Relaxed crystal structures

Mn8H5 (P-4m2), relaxed in r2SCAN:
{"group": "P-4m2", "cell": {"a": 3.968, "c": 7.665}, "sites": [["Mn", "2e", 0, 0, 0.2559], ["Mn", "2f", 0.5, 0.5, 0.2523], ["Mn", "2g", 0, 0.5, 0.0027], ["Mn", "2g", 0, 0.5, 0.4976], ["H", "1a", 0, 0, 0], ["H", "1b", 0.5, 0.5, 0], ["H", "1c", 0.5, 0.5, 0.5], ["H", "2g", 0, 0.5, 0.7493]]}

Mn8H5 (P-3m1), relaxed in r2SCAN:
{"group": "P-3m1", "cell": {"a": 5.605, "c": 4.491}, "sites": [["Mn", "6i", 0.1687, 0.8313, 0.251], ["Mn", "2d", "1/3", "2/3", 0.7464], ["H", "1a", 0, 0, 0], ["H", "3e", 0.5, 0, 0], ["H", "1b", 0, 0, 0.5]]}
